Relaxed structures: Ga(010) on TaN(11−20) (ε-TaN structure)

The metal film is strained to fit the substrate, and the learned potential PET-MAD placed it. DFT then relaxed the substrate's upper half and the film's two nearest planes, with the rest of the film rigid.

The strained film alone (48 Ga atoms), relaxed in r2SCAN+rVV10:
48
Lattice="0 8.7128 0 -8.9876 0 0 0 0 31.2229" pbc="T T F"
Ga -3.756 4.604 15.994
Ga -8.264 4.637 16.097
Ga -5.434 6.699 16.099
Ga -3.855 0.139 16.218
Ga -0.961 6.858 16.24
Ga -5.194 2.385 16.361
Ga -0.612 2.606 17.445
Ga -8.535 0.083 17.654
Ga -5.726 4.646 18.032
Ga -3.418 6.684 18.029
Ga -3.16 2.775 18.088
Ga -1.431 4.974 18.106
Ga -7.691 6.376 18.093
Ga -5.913 8.681 18.071
Ga -2.045 0.326 18.19
Ga -7.138 2.39 18.17
Ga -5.279 0.248 20.513
Ga -0.786 0.248 20.513
Ga -8.29 2.426 20.513
Ga -3.797 2.426 20.513
Ga -5.279 4.604 20.513
Ga -0.786 4.604 20.513
Ga -8.29 6.782 20.513
Ga -3.797 6.782 20.513
Ga -7.526 0.248 21.938
Ga -3.033 0.248 21.938
Ga -6.043 2.426 21.938
Ga -1.55 2.426 21.938
Ga -7.526 4.604 21.938
Ga -3.033 4.604 21.938
Ga -6.043 6.782 21.938
Ga -1.55 6.782 21.938
Ga -8.29 0.248 24.295
Ga -3.797 0.248 24.295
Ga -5.279 2.426 24.295
Ga -0.786 2.426 24.295
Ga -8.29 4.604 24.295
Ga -3.797 4.604 24.295
Ga -5.279 6.782 24.295
Ga -0.786 6.782 24.295
Ga -6.043 0.248 25.719
Ga -1.55 0.248 25.719
Ga -7.526 2.426 25.719
Ga -3.033 2.426 25.719
Ga -6.043 4.604 25.719
Ga -1.55 4.604 25.719
Ga -7.526 6.782 25.719
Ga -3.033 6.782 25.719

The substrate's slab alone (36 N and 36 Ta atoms), relaxed in r2SCAN+rVV10:
72
Lattice="0 8.7128 0 -8.9876 0 0 0 0 31.2229" pbc="T T F"
N -7.264 0 5.5
N -1.728 0 5.5
N -7.264 2.904 5.5
N -1.728 2.905 5.5
N -7.264 5.808 5.5
N -1.728 5.809 5.5
Ta -6.167 1.452 6.363
Ta -2.825 1.452 6.363
Ta -6.167 4.356 6.363
Ta -2.825 4.356 6.363
Ta -6.167 7.26 6.363
Ta -2.825 7.261 6.363
N -4.496 0 6.464
Ta -0.002 0 6.491
N -4.496 2.904 6.464
Ta -0.002 2.905 6.491
N -4.496 5.808 6.464
Ta -0.002 5.809 6.491
Ta -4.494 0 8.682
Ta -4.494 2.904 8.682
Ta -4.494 5.808 8.682
Ta -7.449 1.452 8.846
Ta -1.54 1.452 8.845
Ta -7.449 4.356 8.846
Ta -1.54 4.356 8.845
Ta -7.449 7.26 8.846
Ta -1.54 7.26 8.845
N -0.001 0 9.249
N -0.001 2.904 9.249
N -0.001 5.808 9.249
N -6.259 0 9.819
N -2.729 0 9.819
N -6.259 2.904 9.819
N -2.729 2.904 9.819
N -6.259 5.809 9.819
N -2.729 5.809 9.819
Ta -0.001 0 11.334
Ta -0.001 2.904 11.334
Ta -0.001 5.808 11.334
Ta -5.989 1.452 11.402
Ta -2.999 1.452 11.402
Ta -5.989 4.356 11.402
Ta -2.999 4.356 11.402
Ta -5.989 7.261 11.402
Ta -2.999 7.261 11.402
N -4.495 0 12.217
N -4.494 2.904 12.217
N -4.495 5.808 12.217
N -7.25 0 12.343
N -1.74 0 12.343
N -7.25 2.904 12.343
N -1.74 2.904 12.343
N -7.25 5.808 12.343
N -1.74 5.808 12.343
Ta -7.453 1.452 13.95
Ta -7.453 4.356 13.95
Ta -7.453 7.26 13.95
Ta -4.495 1.451 14.003
Ta -1.536 1.452 13.95
Ta -4.495 4.356 14.003
Ta -1.536 4.356 13.95
Ta -4.495 7.26 14.003
Ta -1.536 7.261 13.95
N -0.001 0 14.48
N -0.001 2.904 14.48
N -0.001 5.808 14.48
N -5.987 -0.001 14.605
N -3.003 -0.001 14.606
N -5.987 2.904 14.605
N -3.003 2.904 14.606
N -5.987 5.808 14.605
N -3.003 5.808 14.606

The strained film alone (48 Ga atoms), relaxed in r2SCAN+rVV10:
48
Lattice="0 8.7128 0 -8.9876 0 0 0 0 31.2229" pbc="T T F"
Ga -8.225 0.247 16.477
Ga -3.731 0.247 16.477
Ga -5.231 2.426 16.485
Ga -0.738 2.426 16.485
Ga -8.225 4.604 16.477
Ga -3.731 4.604 16.477
Ga -5.231 6.782 16.485
Ga -0.738 6.782 16.485
Ga -5.963 0.244 18.125
Ga -1.469 0.244 18.125
Ga -7.498 2.422 18.129
Ga -3.004 2.422 18.129
Ga -5.963 4.6 18.125
Ga -1.469 4.6 18.125
Ga -7.498 6.778 18.129
Ga -3.004 6.778 18.129
Ga -5.229 0.247 20.56
Ga -0.735 0.247 20.56
Ga -8.24 2.425 20.56
Ga -3.746 2.425 20.56
Ga -5.229 4.603 20.56
Ga -0.735 4.603 20.56
Ga -8.24 6.781 20.56
Ga -3.746 6.781 20.56
Ga -7.476 0.247 21.985
Ga -2.982 0.247 21.985
Ga -5.993 2.425 21.985
Ga -1.499 2.425 21.985
Ga -7.476 4.603 21.985
Ga -2.982 4.603 21.985
Ga -5.993 6.781 21.985
Ga -1.499 6.781 21.985
Ga -8.24 0.247 24.342
Ga -3.746 0.247 24.342
Ga -5.229 2.425 24.342
Ga -0.735 2.425 24.342
Ga -8.24 4.603 24.342
Ga -3.746 4.603 24.342
Ga -5.229 6.781 24.342
Ga -0.735 6.781 24.342
Ga -5.993 0.247 25.767
Ga -1.499 0.247 25.767
Ga -7.476 2.425 25.767
Ga -2.982 2.425 25.767
Ga -5.993 4.603 25.767
Ga -1.499 4.603 25.767
Ga -7.476 6.781 25.767
Ga -2.982 6.781 25.767
